Relaxed surfaces of In2GaAlAs4 (R3m)

Miller indices refer to the conventional cell with roughly a = 4.1 Å, c = 40.7 Å. A slab's termination, or an adsorbate's site, needn't be the most stable one. Unless it was free, the lattice is the bulk crystal's, which may come from another functional.

A (11-20) slab (5 Al, 20 As, 5 Ga and 10 In atoms), relaxed in r2SCAN+rVV10:
40
Lattice="7.1841 0 0 2.3947 13.5817 0 0 0 22.6355" pbc="T T F"
As 2.293 5.818 6.785
As 7.086 12.618 6.787
As 7.162 2.704 7.08
As 4.779 9.472 7.08
In 6.916 0.144 7.523
In 4.522 6.92 7.523
Ga 2.165 3.583 7.709
Al 6.945 10.381 7.715
In 1.313 6.694 9.101
In 6.103 13.49 9.101
Ga 6.11 3.304 9.234
As 6.077 5.749 9.214
Al 3.723 10.093 9.216
As 3.683 12.539 9.205
As 3.717 2.553 9.293
As 8.512 9.348 9.284
As 7.269 2.576 11.318
Ga 2.48 3.326 11.318
As 2.447 5.79 11.318
In 4.888 6.738 11.318
As 4.874 9.386 11.318
Al 7.28 10.101 11.318
As 7.236 12.569 11.318
In 2.494 13.515 11.318
As 3.717 2.553 13.343
Ga 6.11 3.304 13.402
As 6.077 5.749 13.422
As 8.512 9.348 13.352
Al 3.723 10.093 13.419
As 3.683 12.539 13.43
In 1.313 6.694 13.535
In 6.103 13.49 13.534
Ga 2.165 3.583 14.926
Al 6.945 10.381 14.92
In 6.916 0.144 15.113
In 4.522 6.92 15.112
As 7.162 2.704 15.555
As 4.779 9.472 15.555
As 7.086 12.618 15.849
As 2.293 5.818 15.851

A (1 0 -1 16) slab (5 Al, 20 As, 5 Ga and 10 In atoms), relaxed in r2SCAN+rVV10 with the first 8 atoms held:
40
Lattice="4.1478 0 0 0 23.4836 0 0 0 22.829" pbc="T T F"
As 0 7.422 11.331
As 0 19.168 11.325
In 2.074 2.971 11.399
Ga 2.074 8.835 11.408
In 2.074 14.713 11.398
Al 2.074 20.571 11.416
As 0 1.428 11.504
As 0 13.175 11.497
As 0 6.913 6.991
As 0 18.658 7.009
As 0 1.628 7.079
As 0 13.365 7.079
In 2.074 8.297 7.642
In 2.074 20.032 7.668
Ga 2.074 2.737 7.801
Al 2.074 14.461 7.79
In 0 0.081 9.238
In 0 11.817 9.233
Ga 0 5.981 9.278
As 2.074 16.334 9.334
Al 0 17.702 9.284
As 2.074 4.601 9.353
As 2.074 10.229 9.358
As 2.074 21.974 9.37
As 2.074 10.372 13.345
As 2.074 22.118 13.341
Al 0 0.008 13.506
Ga 0 11.752 13.486
As 2.074 4.404 13.622
In 0 5.997 13.623
As 2.074 16.151 13.612
In 0 17.746 13.634
Al 2.074 2.422 14.995
Ga 2.074 14.175 14.999
In 2.074 8.547 15.2
In 2.074 20.302 15.209
As 0 1.266 15.613
As 0 12.992 15.617
As 0 7.237 15.979
As 0 18.991 15.989

A (11-23) slab (10 Al, 40 As, 10 Ga and 20 In atoms), relaxed in r2SCAN+rVV10 with the first 30 atoms held:
80
Lattice="13.7912 0 0 1.2475 14.314 0 0 0 24.5906" pbc="T T F"
As 9.492 5.182 10.643
As 10.116 12.339 10.643
Al 10.01 2.733 10.754
Al 10.633 9.89 10.754
As 12.411 2.524 11.123
As 13.035 9.681 11.123
In 13.167 0.054 11.27
In 13.79 7.211 11.27
As 2.589 6.986 11.667
As 3.213 14.143 11.667
Ga 3.124 4.535 11.781
Ga 3.748 11.692 11.781
As 5.524 4.326 12.149
As 6.148 11.483 12.149
In 6.272 1.857 12.295
In 6.896 9.014 12.295
As 8.868 1.631 12.693
As 9.492 8.788 12.693
Al 10.01 6.339 12.805
Al 10.633 13.496 12.805
As 12.411 6.13 13.173
As 13.035 13.287 13.173
In 13.167 3.66 13.32
In 13.79 10.817 13.32
As 1.965 3.434 13.717
As 2.589 10.591 13.717
Ga 2.5 0.984 13.831
Ga 3.124 8.141 13.831
As 4.9 0.775 14.199
As 5.524 7.932 14.199
As 3.964 14.29 7.529
As 2.966 6.925 7.594
As 6.276 4.494 7.679
As 6.875 11.634 7.698
In 0.32 1.095 7.886
Ga 3.961 4.9 8.276
Ga 4.542 12.05 8.254
As 9.599 1.782 8.511
As 10.232 8.889 8.547
In 7.013 2.196 8.567
In 7.652 9.315 8.595
As 13.228 6.287 8.773
As 13.679 13.414 8.789
In 13.736 3.742 9.146
Al 10.894 6.653 9.265
Al 11.353 13.892 9.271
In 14.52 11.099 9.548
Ga 3.656 7.926 9.624
As 3.241 10.482 9.64
Ga 3.135 0.954 9.749
As 2.574 3.387 9.683
As 5.542 0.714 10.084
In 6.884 5.397 10.109
As 6.095 7.885 10.074
In 7.5 12.532 10.117
In 6.24 5.418 14.446
In 6.759 12.587 14.455
As 9.367 12.308 14.558
As 8.909 5.147 14.729
Al 10.054 9.94 14.834
Al 9.447 2.624 14.869
As 11.885 2.239 15.215
Ga 2.926 4.904 15.43
In 13.303 7.391 15.449
Ga 3.541 12.048 15.445
As 12.439 10.108 15.469
In 13.99 13.903 15.55
As 2.128 7.166 15.889
As 2.763 14.29 15.891
In 6.546 9.399 16.042
In 6.033 2.153 16.088
Al 9.725 6.817 16.34
Al 10.512 13.574 16.257
As 5.018 4.513 16.63
In 11.848 4.221 16.743
As 5.582 11.711 16.671
As 8.503 1.552 16.877
As 8.972 9.023 16.871
As 12.464 12.239 17.024
As 11.793 6.545 17.615

A (1 0 -1 10) slab (4 Al, 16 As, 4 Ga and 8 In atoms), relaxed in r2SCAN+rVV10 with the first 16 atoms held:
32
Lattice="4.1478 0 0 0 18.106 0 0 0 24.0418" pbc="T T F"
As 2.074 9.011 9.864
As 0 18.058 9.87
In 2.074 1.477 10.121
In 0 10.531 10.121
As 0 5.825 11.077
As 2.074 14.884 11.072
Ga 2.074 7.183 11.476
Al 0 16.229 11.483
As 2.074 2.327 12.564
As 0 11.387 12.559
In 0 3.853 12.816
In 2.074 12.907 12.815
As 2.074 8.201 13.771
As 0 17.259 13.767
Al 2.074 0.498 14.177
Ga 0 9.558 14.171
As 0 6.275 6.841
As 2.074 15.317 6.85
In 2.074 7.412 7.789
In 0 16.445 7.802
As 2.074 3.34 8.335
As 0 12.407 8.364
Ga 0 4.623 8.718
Al 2.074 13.674 8.735
In 2.074 6.097 15.205
In 0 15.145 15.197
As 0 4.639 15.535
As 2.074 13.684 15.52
Al 0 2.338 16.282
Ga 2.074 11.397 16.34
As 2.074 1.108 16.587
As 0 10.146 16.604
